Relaxed structures: MgCo6GaC2

One point defect at a time was put into MgCo6GaC2: C vacancy; Ga vacancy; B interstitial. The perfect cell has 40 atoms. Its lattice was held, and the atoms relaxed.

MgCo6GaC2 (Fm-3m), spin-polarized, relaxed in r2SCAN:
{"group": "Fm-3m", "cell": {"a": 7.495}, "sites": [["C", "8c", 0.25, 0.25, 0.25], ["Co", "24d", 0, 0.25, 0.25], ["Ga", "4b", 0, 0, 0.5], ["Mg", "4a", 0, 0, 0]]}

MgCo6GaC2 (Fm-3m), spin-polarized, relaxed in r2SCAN+rVV10:
{"group": "Fm-3m", "cell": {"a": 7.475}, "sites": [["C", "8c", 0.25, 0.25, 0.25], ["Co", "24d", 0, 0.25, 0.25], ["Ga", "4b", 0, 0, 0.5], ["Mg", "4a", 0, 0, 0]]}

A neutral C vacancy in MgCo6GaC2 (Fm-3m), 40-atom cell, spin-polarized, relaxed in r2SCAN:
{"group": "P-43m", "cell": {"a": 7.495}, "sites": [["C", "1a", 0, 0, 0], ["C", "3c", 0, 0.5, 0.5], ["C", "3d", 0, 0, 0.5], ["Co", "6f", 0, 0, 0.2503], ["Co", "6g", 0.2583, 0.5, 0.5], ["Co", "12h", 0, 0.2501, 0.5], ["Ga", "4e", 0.2471, 0.2471, 0.2471], ["Mg", "4e", 0.2478, 0.2478, 0.7522]]}

A neutral C vacancy in MgCo6GaC2 (Fm-3m), 40-atom cell, spin-polarized, relaxed in PBEsol:
{"group": "P-43m", "cell": {"a": 7.408}, "sites": [["C", "1a", 0, 0, 0], ["C", "3c", 0, 0.5, 0.5], ["C", "3d", 0, 0, 0.5], ["Co", "6f", 0, 0, 0.2499], ["Co", "6g", 0.2559, 0.5, 0.5], ["Co", "12h", 0, 0.2499, 0.5], ["Ga", "4e", 0.2553, 0.2553, 0.2553], ["Mg", "4e", 0.252, 0.252, 0.748]]}

A neutral C vacancy in MgCo6GaC2 (Fm-3m), 40-atom cell, spin-polarized, relaxed in r2SCAN+rVV10:
{"group": "P-43m", "cell": {"a": 7.475}, "sites": [["C", "1a", 0, 0, 0], ["C", "3c", 0, 0.5, 0.5], ["C", "3d", 0, 0, 0.5], ["Co", "6f", 0, 0, 0.2504], ["Co", "6g", 0.2586, 0.5, 0.5], ["Co", "12h", 0, 0.2502, 0.5], ["Ga", "4e", 0.2471, 0.2471, 0.2471], ["Mg", "4e", 0.2478, 0.2478, 0.7522]]}

A neutral Ga vacancy in MgCo6GaC2 (Fm-3m), 40-atom cell, spin-polarized, relaxed in r2SCAN:
{"group": "Pm-3m", "cell": {"a": 7.495}, "sites": [["C", "8g", 0.2521, 0.2521, 0.2521], ["Co", "12i", 0, 0.246, 0.246], ["Co", "12j", 0.2374, 0.2374, 0.5], ["Ga", "3d", 0, 0, 0.5], ["Mg", "1a", 0, 0, 0], ["Mg", "3c", 0, 0.5, 0.5]]}

A neutral Ga vacancy in MgCo6GaC2 (Fm-3m), 40-atom cell, spin-polarized, relaxed in PBEsol:
{"group": "Pm-3m", "cell": {"a": 7.408}, "sites": [["C", "8g", 0.252, 0.252, 0.252], ["Co", "12i", 0, 0.2485, 0.2485], ["Co", "12j", 0.244, 0.244, 0.5], ["Ga", "3d", 0, 0, 0.5], ["Mg", "1a", 0, 0, 0], ["Mg", "3c", 0, 0.5, 0.5]]}

A neutral Ga vacancy in MgCo6GaC2 (Fm-3m), 40-atom cell, spin-polarized, relaxed in r2SCAN+rVV10:
{"group": "Pm-3m", "cell": {"a": 7.475}, "sites": [["C", "8g", 0.2521, 0.2521, 0.2521], ["Co", "12i", 0, 0.246, 0.246], ["Co", "12j", 0.2376, 0.2376, 0.5], ["Ga", "3d", 0, 0, 0.5], ["Mg", "1a", 0, 0, 0], ["Mg", "3c", 0, 0.5, 0.5]]}
